Relaxed point defects in BaGa2Se4 (Cccm)

Each is one defect in a periodic cell, named by the atoms that it adds and removes. Nearby atoms may have rearranged, and its site needn't be the most stable one. Unless it was free, the lattice is the bulk crystal's, which may come from another functional.

Se in place of one Ba atom (Ba7Ga16Se33, charge +4), relaxed in r2SCAN:
56
Lattice="12.5987 0 0 6.2993 -11.4035 0 6.2993 0 -11.4642" pbc="T T T"
Se 17.104 -6.905 -11.46
Ga 15.693 -8.892 -11.4
Se 10.916 -6.841 -11.38
Ga 18.86 -2.967 -11.435
Ga 21.999 -8.757 -11.329
Ga 12.509 -8.631 -11.31
Se 7.755 -1.048 -11.308
Se 23.643 -10.525 -11.075
Se 10.982 -2.8 -9.706
Se 20.368 -8.5 -9.573
Se 17.274 -2.698 -9.648
Se 14.104 -8.722 -9.436
Ba 15.763 -5.626 -8.689
Ba 9.262 -5.545 -8.69
Ba 12.62 -0.006 -8.616
Se 12.645 -10.602 -7.904
Se 17.441 -8.454 -7.689
Se 14.144 -2.842 -7.69
Se 7.963 -2.507 -7.73
Se 11.187 -8.69 -7.493
Ga 6.381 -2.782 -5.951
Ga 15.774 -2.65 -5.957
Se 4.882 -0.814 -5.98
Se 14.086 -10.338 -5.918
Ga 15.862 -8.471 -5.933
Se 10.969 -4.635 -5.865
Se 17.331 -4.516 -5.906
Ga 9.493 -2.668 -5.857
Ga 18.965 -8.549 -5.789
Se 8.122 -6.877 -5.806
Se 14.294 -6.611 -5.759
Ga 12.628 -2.889 -5.767
Se 20.405 -10.529 -5.656
Se 11.147 -0.951 -5.712
Ga 9.475 -8.877 -5.552
Ga 12.651 -8.265 -5.5
Se 7.873 -2.825 -4.053
Se 17.289 -8.622 -4.008
Se 14.308 -2.784 -4.024
Se 11.077 -8.594 -3.769
Ba 9.389 -5.724 -2.902
Ba 15.831 -5.747 -2.879
Ba 6.259 -0.117 -2.849
Ba 12.489 -0.089 -2.751
Se 11.04 -2.963 -1.865
Se 4.732 -2.931 -1.904
Se 14.206 -8.718 -1.788
Se 7.77 -8.708 -1.691
Se 7.93 -4.739 -0.065
Se 14.222 -4.7 -0.118
Ga 3.116 -2.746 -0.104
Se 11.097 -10.544 -0.003
Ga 12.565 -8.565 -0.001
Ga 6.278 -3 -0.035
Ga 9.446 -2.814 -0.044
Se 7.784 -1.078 -0.015
